Relaxed structures from a DFT study of the reaction O-Si(nPr)Cl2* + H → O-Si(nPr)Cl* + HCl (ligand's removal by a hydrogen atom; following O-H* + Si(nPr)Cl3 → O-Si(nPr)Cl2* + HCl; the grafted Si is bonded to one O of the surface) on α-cristobalite SiO2(101) with 4.9 single silanols per nm²

They can include metastable forms and reference structures, such as a clean host or a free molecule. Learned potentials proposed many of the starting structures, and made any amorphous part.

A slab (C3ClH22O64Si33, net moment 1 μB), relaxed in r2SCAN+rVV10 with the first 40 atoms held:
123
Lattice="12.8567 0 0 -2.0524 12.6918 0 0 0 25" pbc="T T F"
H 7.08 2.814 6
H 3.353 5.987 6
H -0.375 9.16 6
H 8.755 12.333 6
H 1.73 0.184 6.474
H 10.859 3.357 6.474
H 7.132 6.53 6.474
H 3.405 9.703 6.474
O 5.86 1.102 7.332
O 2.133 4.275 7.332
O 11.262 7.448 7.332
O 7.535 10.621 7.332
Si 6.589 2.542 7.355
Si 2.862 5.715 7.355
Si -0.866 8.888 7.355
Si 8.264 12.061 7.355
Si 2.254 0.295 7.843
O 9.267 0.518 7.774
Si 11.383 3.467 7.843
O 5.539 3.691 7.774
Si 7.656 6.64 7.843
O 1.812 6.864 7.774
Si 3.929 9.813 7.843
O 10.941 10.037 7.774
O 0 2.816 7.898
O 9.129 5.989 7.898
O 5.402 9.162 7.898
O 1.675 12.335 7.898
Si 5.232 0.017 8.345
O 2.383 1.84 8.29
Si 1.505 3.19 8.345
O 11.512 5.013 8.29
Si 10.634 6.363 8.345
O 7.785 8.186 8.29
Si 6.907 9.536 8.345
O 4.058 11.358 8.29
O 7.806 2.577 8.414
O 4.078 5.75 8.414
O 0.351 8.923 8.414
O 9.481 12.096 8.414
Si 9.11 1.722 8.848
Si 1.647 8.064 8.848
O 10.408 2.68 8.861
Si 5.378 4.892 8.853
O 6.678 5.85 8.863
O 2.953 9.017 8.867
Si 10.777 11.238 8.852
O -0.772 12.188 8.865
O 5.24 0.618 9.848
O 1.544 3.847 9.812
O 10.68 7.018 9.816
O 6.905 10.157 9.838
O 8.954 1.151 10.347
O 1.424 7.473 10.335
O 10.547 10.67 10.346
O 5.199 4.315 10.352
O 0.177 2.103 11.209
O 9.193 5.36 11.19
Si 10.002 6.76 11.25
Si 4.622 0.385 11.322
Si 0.894 3.554 11.252
O 5.469 8.536 11.323
Si 6.275 9.945 11.308
O 1.784 11.657 11.334
O -0.18 4.712 11.592
O 8.996 7.968 11.594
O 3.601 1.592 11.668
O 5.29 11.171 11.673
Si 9.464 1.399 11.866
Si 5.694 4.517 11.882
Si 1.919 7.63 11.864
Si 11.07 10.835 11.869
O 3.397 7.013 12.045
O -0.32 10.177 12.008
O 10.928 0.772 12.114
O 7.171 3.912 12.113
O 9.594 2.972 12.212
Si 8.713 4.317 12.339
O 5.804 6.087 12.258
O 2.041 9.184 12.293
O -1.631 12.388 12.285
O 5.79 0.421 12.441
Si 12.484 1.1 12.366
O 2.061 3.619 12.365
O 11.16 6.734 12.382
Si 4.918 7.429 12.368
O 7.459 9.94 12.407
Si 1.2 10.564 12.374
Si -0.395 5.841 12.733
O 8.4 0.675 12.832
Si 3.368 2.756 12.775
O 4.657 3.733 12.843
O 0.892 6.818 12.816
Si 8.77 9.066 12.764
Si 5.108 12.313 12.842
O 10.047 10.057 12.85
O -0.138 1.816 13.812
O 8.932 5.016 13.797
O 4.968 8.033 13.888
O 1.314 11.152 13.875
H 0.769 1.786 14.153
O 2.956 2.137 14.216
H 9.83 4.955 14.153
O -0.744 5.118 14.151
O 8.45 8.321 14.172
H -0.418 4.218 14.274
H 8.726 7.401 14.259
H 5.843 8.189 14.267
H 3.88 9.418 14.531
H 3.536 1.511 14.673
H 0.173 8.671 14.87
O 3.66 10.295 14.886
Si 2.185 10.856 15.225
H 1.658 7.934 15.43
C 0.773 8.486 15.767
Cl 4.606 0.025 16.063
H -0.318 6.679 16.27
C 1.194 9.826 16.388
C -0.022 7.62 16.736
H 0.307 10.391 16.693
H -0.927 8.138 17.063
H 1.78 9.658 17.298
H 0.568 7.389 17.625

A slab (C3ClH22O64Si33, net moment 1 μB), relaxed in r2SCAN+rVV10 with the first 40 atoms held:
123
Lattice="12.8567 0 0 -2.0524 12.6918 0 0 0 25" pbc="T T F"
H 7.08 2.814 6
H 3.353 5.987 6
H -0.375 9.16 6
H 8.755 12.333 6
H 1.73 0.184 6.474
H 10.859 3.357 6.474
H 7.132 6.53 6.474
H 3.405 9.703 6.474
O 5.86 1.102 7.332
O 2.133 4.275 7.332
O 11.262 7.448 7.332
O 7.535 10.621 7.332
Si 6.589 2.542 7.355
Si 2.862 5.715 7.355
Si -0.866 8.888 7.355
Si 8.264 12.061 7.355
Si 2.254 0.295 7.843
O 9.267 0.518 7.774
Si 11.383 3.467 7.843
O 5.539 3.691 7.774
Si 7.656 6.64 7.843
O 1.812 6.864 7.774
Si 3.929 9.813 7.843
O 10.941 10.037 7.774
O 0 2.816 7.898
O 9.129 5.989 7.898
O 5.402 9.162 7.898
O 1.675 12.335 7.898
Si 5.232 0.017 8.345
O 2.383 1.84 8.29
Si 1.505 3.19 8.345
O 11.512 5.013 8.29
Si 10.634 6.363 8.345
O 7.785 8.186 8.29
Si 6.907 9.536 8.345
O 4.058 11.358 8.29
O 7.806 2.577 8.414
O 4.078 5.75 8.414
O 0.351 8.923 8.414
O 9.481 12.096 8.414
Si 1.65 8.063 8.848
Si 9.104 1.718 8.861
O 10.407 2.673 8.864
Si 5.378 4.891 8.85
O 6.679 5.849 8.863
O 2.951 9.022 8.865
Si 10.786 11.238 8.858
O -0.776 12.201 8.861
O 5.209 0.707 9.798
O 1.515 3.844 9.816
O 10.654 7.007 9.822
O 6.901 10.185 9.823
O 5.193 4.302 10.343
O 1.457 7.461 10.333
O 8.913 1.158 10.37
O 10.665 10.664 10.368
Si 4.548 0.514 11.248
O 0.024 2.224 11.247
Si 0.819 3.635 11.25
O 9.175 5.38 11.253
Si 9.969 6.793 11.261
O 5.44 8.586 11.305
Si 6.245 9.99 11.282
O 1.732 11.773 11.271
O 3.527 1.71 11.603
O -0.19 4.858 11.559
O 8.967 8.021 11.57
O 5.239 11.215 11.602
Si 9.371 1.38 11.914
Si 5.657 4.558 11.874
Si 1.93 7.699 11.862
Si -1.758 10.916 11.915
O 3.394 7.087 12.136
O 10.843 0.781 12.178
O 7.119 3.944 12.158
O 5.79 6.133 12.185
O 2.059 9.279 12.167
O -1.685 12.492 12.246
O 5.755 0.581 12.316
O 9.488 2.951 12.271
O -0.278 10.363 12.272
Si 12.391 1.173 12.39
O 1.971 3.681 12.383
Si 8.664 4.333 12.39
O 11.123 6.824 12.397
Si 4.937 7.487 12.389
O 7.434 10.012 12.378
Si 1.298 10.681 12.387
Si -0.409 5.957 12.732
Si 8.748 9.134 12.732
Si 4.964 12.347 12.729
Si 3.3 2.838 12.754
O 4.585 3.816 12.834
O 0.862 6.957 12.826
O 10.029 10.121 12.833
O 8.32 0.599 12.876
O -0.214 1.851 13.85
O 1.792 11.272 13.82
O 8.894 5.021 13.85
O 5.11 8.063 13.894
O -0.746 5.215 14.14
O 8.411 8.395 14.141
O 4.496 11.608 14.098
H 0.696 1.811 14.179
O 2.917 2.171 14.18
H 9.797 4.974 14.194
H 6.002 8.279 14.193
H -0.35 4.351 14.301
H 8.726 7.492 14.263
H 3.551 1.629 14.67
Si 3.068 11.322 14.842
H 3.197 8.963 15.178
H 6.885 10.444 15.151
C 3.155 9.809 15.873
Cl 4.773 0.293 16.04
H 5.275 9.903 16.265
H 2.212 9.717 16.423
H 4.52 7.584 16.838
C 4.349 9.74 16.831
C 4.423 8.403 17.554
H 4.29 10.557 17.556
H 3.519 8.226 18.142
H 5.278 8.364 18.232

A slab (C3ClH22O64Si33, net moment 1 μB), relaxed in r2SCAN+rVV10 with the first 40 atoms held:
123
Lattice="12.8567 0 0 -2.0524 12.6918 0 0 0 25" pbc="T T F"
H 7.08 2.814 6
H 3.353 5.987 6
H -0.375 9.16 6
H 8.755 12.333 6
H 1.73 0.184 6.474
H 10.859 3.357 6.474
H 7.132 6.53 6.474
H 3.405 9.703 6.474
O 5.86 1.102 7.332
O 2.133 4.275 7.332
O 11.262 7.448 7.332
O 7.535 10.621 7.332
Si 6.589 2.542 7.355
Si 2.862 5.715 7.355
Si -0.866 8.888 7.355
Si 8.264 12.061 7.355
Si 2.254 0.295 7.843
O 9.267 0.518 7.774
Si 11.383 3.467 7.843
O 5.539 3.691 7.774
Si 7.656 6.64 7.843
O 1.812 6.864 7.774
Si 3.929 9.813 7.843
O 10.941 10.037 7.774
O 0 2.816 7.898
O 9.129 5.989 7.898
O 5.402 9.162 7.898
O 1.675 12.335 7.898
Si 5.232 0.017 8.345
O 2.383 1.84 8.29
Si 1.505 3.19 8.345
O 11.512 5.013 8.29
Si 10.634 6.363 8.345
O 7.785 8.186 8.29
Si 6.907 9.536 8.345
O 4.058 11.358 8.29
O 7.806 2.577 8.414
O 4.078 5.75 8.414
O 0.351 8.923 8.414
O 9.481 12.096 8.414
Si 5.378 4.89 8.849
Si 1.651 8.064 8.848
Si 9.104 1.718 8.86
O 10.407 2.673 8.863
O 6.678 5.849 8.863
O 2.951 9.023 8.864
Si 10.786 11.238 8.858
O -0.776 12.201 8.861
O 5.211 0.714 9.794
O 1.514 3.845 9.816
O 10.652 7.007 9.823
O 6.897 10.188 9.823
O 5.195 4.283 10.334
O 1.463 7.465 10.337
O 8.915 1.153 10.368
O 10.665 10.663 10.367
Si 4.547 0.518 11.242
O 0.017 2.235 11.25
Si 0.819 3.642 11.251
O 9.168 5.391 11.262
Si 9.968 6.801 11.264
O 5.437 8.593 11.305
Si 6.242 9.997 11.284
O 1.733 11.776 11.253
O 3.522 1.711 11.6
O -0.184 4.87 11.559
O 8.972 8.033 11.573
O 5.235 11.22 11.614
Si 9.374 1.383 11.91
Si 5.66 4.547 11.863
Si 1.936 7.707 11.865
Si -1.754 10.922 11.912
O 5.795 6.126 12.145
O 3.398 7.092 12.145
O 10.844 0.781 12.18
O 7.122 3.936 12.157
O 2.064 9.287 12.169
O -1.68 12.499 12.235
O 5.753 0.587 12.312
O 9.496 2.955 12.255
O -0.274 10.369 12.268
Si 12.392 1.177 12.389
O 1.971 3.685 12.383
Si 8.665 4.332 12.39
O 11.123 6.83 12.4
Si 4.948 7.477 12.378
O 7.433 10.023 12.379
Si 1.303 10.691 12.377
Si -0.406 5.967 12.733
Si 8.749 9.149 12.73
Si 4.962 12.359 12.734
Si 3.3 2.84 12.751
O 4.586 3.817 12.828
O 0.863 6.97 12.83
O 10.032 10.131 12.834
O 8.319 0.611 12.876
O 1.799 11.298 13.8
O -0.209 1.847 13.852
O 8.896 5.002 13.857
O 5.157 8.022 13.889
O -0.739 5.226 14.143
O 8.399 8.417 14.141
O 4.493 11.64 14.114
H 0.702 1.809 14.176
O 2.916 2.175 14.178
H 9.799 4.954 14.198
H 6.06 8.203 14.182
H -0.329 4.371 14.312
H 8.773 7.545 14.304
H 3.545 1.628 14.668
Si 3.06 11.334 14.841
H 3.694 9.067 15.243
H 1.167 9.066 15.318
H 6.55 10.244 15.41
C 3.134 9.796 15.838
Cl 4.72 0.278 16.061
C 1.765 9.218 16.222
H 2.423 7.16 16.345
H 3.739 9.982 16.732
H 1.211 9.935 16.837
C 1.898 7.893 16.962
H 0.921 7.48 17.218
H 2.467 8.016 17.887

A slab (C3ClH22O64Si33, net moment 1 μB), relaxed in r2SCAN+rVV10 with the first 40 atoms held:
123
Lattice="12.8567 0 0 -2.0524 12.6918 0 0 0 25" pbc="T T F"
H 7.08 2.814 6
H 3.353 5.987 6
H -0.375 9.16 6
H 8.755 12.333 6
H 1.73 0.184 6.474
H 10.859 3.357 6.474
H 7.132 6.53 6.474
H 3.405 9.703 6.474
O 5.86 1.102 7.332
O 2.133 4.275 7.332
O 11.262 7.448 7.332
O 7.535 10.621 7.332
Si 6.589 2.542 7.355
Si 2.862 5.715 7.355
Si -0.866 8.888 7.355
Si 8.264 12.061 7.355
Si 2.254 0.295 7.843
O 9.267 0.518 7.774
Si 11.383 3.467 7.843
O 5.539 3.691 7.774
Si 7.656 6.64 7.843
O 1.812 6.864 7.774
Si 3.929 9.813 7.843
O 10.941 10.037 7.774
O 0 2.816 7.898
O 9.129 5.989 7.898
O 5.402 9.162 7.898
O 1.675 12.335 7.898
Si 5.232 0.017 8.345
O 2.383 1.84 8.29
Si 1.505 3.19 8.345
O 11.512 5.013 8.29
Si 10.634 6.363 8.345
O 7.785 8.186 8.29
Si 6.907 9.536 8.345
O 4.058 11.358 8.29
O 7.806 2.577 8.414
O 4.078 5.75 8.414
O 0.351 8.923 8.414
O 9.481 12.096 8.414
Si 10.775 11.237 8.849
Si 9.108 1.719 8.854
O 10.408 2.677 8.863
Si 5.378 4.892 8.855
O 6.681 5.847 8.863
Si 1.65 8.065 8.851
O 2.952 9.021 8.865
O -0.773 12.186 8.866
O 5.24 0.635 9.84
O 1.528 3.836 9.819
O 10.669 7.005 9.823
O 6.933 10.182 9.82
O 1.458 7.486 10.348
O 10.528 10.663 10.338
O 8.938 1.148 10.354
O 5.194 4.328 10.358
O 0.136 2.118 11.235
O 9.231 5.321 11.227
O 5.499 8.503 11.23
Si 4.616 0.398 11.31
Si 0.876 3.558 11.262
Si 10.007 6.741 11.265
Si 6.275 9.926 11.265
O 1.761 11.679 11.295
O -0.174 4.737 11.607
O 8.98 7.936 11.61
O 5.255 11.123 11.616
O 3.607 1.607 11.671
Si 9.423 1.351 11.889
Si 5.685 4.532 11.891
Si 1.943 7.668 11.882
Si 11.051 10.831 11.857
O -0.334 10.181 11.985
O 10.9 0.746 12.13
O 7.158 3.919 12.119
O 3.425 7.081 12.107
O 9.538 2.916 12.273
O 5.804 6.096 12.277
O 2.034 9.229 12.295
Si 1.181 10.597 12.345
O -1.654 12.383 12.274
O 5.788 0.399 12.421
Si 12.453 1.091 12.377
O 2.047 3.615 12.371
Si 8.703 4.291 12.37
O 11.17 6.757 12.392
Si 4.965 7.472 12.368
O 7.447 9.942 12.379
Si -0.377 5.873 12.745
O 8.373 0.57 12.831
Si 3.362 2.766 12.781
O 4.644 3.75 12.849
O 0.91 6.85 12.822
Si 8.748 9.062 12.752
O 10.038 10.039 12.843
Si 5.068 12.239 12.782
O -0.163 1.778 13.836
O 8.919 4.993 13.827
O 5.15 8.178 13.826
O 1.285 11.243 13.826
H 0.749 1.763 14.161
O 2.947 2.145 14.22
H 9.812 4.923 14.19
O -0.721 5.169 14.173
H 6.045 8.161 14.19
O 8.382 8.349 14.168
O 4.882 11.531 14.224
H -0.344 4.299 14.341
H 8.747 7.472 14.333
H 4.883 10.568 14.258
H -0.45 8.919 14.413
H 3.509 1.517 14.693
Si 1.648 10.847 15.374
H 0.549 8.014 15.53
C -0.268 8.74 15.478
H 11.071 7.199 15.622
H 10.486 8.828 16.003
C 11.332 8.145 16.102
H -0.657 10.787 16.108
C 0.152 10.045 16.162
Cl 2.029 12.653 16.342
H 11.481 7.945 17.166
H 0.355 9.881 17.225

A slab (C3ClH22O64Si33, net moment 1 μB), relaxed in r2SCAN+rVV10 with the first 40 atoms held:
123
Lattice="12.8567 0 0 -2.0524 12.6918 0 0 0 25" pbc="T T F"
H 7.08 2.814 6
H 3.353 5.987 6
H -0.375 9.16 6
H 8.755 12.333 6
H 1.73 0.184 6.474
H 10.859 3.357 6.474
H 7.132 6.53 6.474
H 3.405 9.703 6.474
O 5.86 1.102 7.332
O 2.133 4.275 7.332
O 11.262 7.448 7.332
O 7.535 10.621 7.332
Si 6.589 2.542 7.355
Si 2.862 5.715 7.355
Si -0.866 8.888 7.355
Si 8.264 12.061 7.355
Si 2.254 0.294 7.843
O 9.266 0.518 7.774
Si 11.383 3.467 7.843
O 5.539 3.691 7.774
Si 7.656 6.64 7.843
O 1.812 6.864 7.774
Si 3.929 9.813 7.843
O 10.942 10.037 7.774
O 0 2.816 7.898
O 9.129 5.989 7.898
O 5.402 9.162 7.898
O 1.675 12.335 7.898
Si 5.232 0.017 8.345
O 2.383 1.84 8.29
Si 1.505 3.19 8.345
O 11.512 5.013 8.29
Si 10.634 6.363 8.345
O 7.785 8.186 8.29
Si 6.907 9.536 8.345
O 4.058 11.358 8.29
O 7.806 2.577 8.414
O 4.078 5.75 8.414
O 0.351 8.923 8.414
O 9.48 12.096 8.414
Si 10.774 11.238 8.849
Si 9.108 1.719 8.854
O 10.408 2.677 8.863
Si 5.378 4.893 8.855
O 6.68 5.848 8.863
Si 1.65 8.065 8.851
O 2.952 9.021 8.865
O -0.773 12.186 8.867
O 5.241 0.633 9.841
O 1.529 3.837 9.818
O 10.667 7.006 9.823
O 6.933 10.185 9.819
O 1.458 7.486 10.348
O 10.527 10.664 10.338
O 8.939 1.146 10.354
O 5.195 4.329 10.359
O 0.135 2.122 11.235
O 9.227 5.328 11.231
O 5.496 8.509 11.23
Si 4.617 0.402 11.312
Si 0.876 3.562 11.261
Si 10.005 6.747 11.266
Si 6.273 9.932 11.263
O 1.757 11.686 11.303
O -0.173 4.742 11.607
O 8.982 7.944 11.611
O 5.253 11.129 11.612
O 3.611 1.615 11.67
Si 9.424 1.353 11.888
Si 5.686 4.537 11.891
Si 1.943 7.671 11.882
Si 11.051 10.835 11.857
O -0.335 10.183 11.985
O 10.9 0.748 12.131
O 7.157 3.923 12.124
O 3.425 7.084 12.108
O 9.539 2.919 12.266
O 5.806 6.102 12.274
O 2.035 9.232 12.292
Si 1.179 10.599 12.348
O -1.652 12.387 12.272
O 5.788 0.403 12.423
Si 12.453 1.095 12.377
O 2.046 3.618 12.372
Si 8.704 4.294 12.372
O 11.171 6.762 12.392
Si 4.966 7.476 12.367
O 7.446 9.949 12.377
Si -0.377 5.878 12.744
O 8.374 0.575 12.831
Si 3.363 2.771 12.78
O 0.909 6.855 12.823
Si 8.746 9.071 12.752
O 10.037 10.046 12.844
Si 5.069 12.243 12.782
O 4.642 3.759 12.851
O -0.162 1.781 13.836
O 8.923 4.988 13.832
O 5.15 8.182 13.826
O 1.279 11.236 13.833
H 0.751 1.766 14.159
O 2.95 2.148 14.219
H 9.819 4.921 14.189
O -0.722 5.173 14.172
H 6.047 8.17 14.187
O 8.371 8.362 14.168
O 4.892 11.53 14.222
H -0.344 4.303 14.34
H 4.875 10.568 14.252
H 8.76 7.501 14.355
H -0.486 8.949 14.405
H 3.516 1.522 14.689
Si 1.634 10.839 15.382
H 0.507 8.021 15.509
C -0.304 8.755 15.468
H 11.02 7.229 15.589
H 10.454 8.857 16.002
C 11.292 8.163 16.086
H -0.67 10.8 16.119
C 0.13 10.048 16.166
Cl 2.026 12.643 16.348
H 11.443 7.941 17.145
H 0.332 9.87 17.226
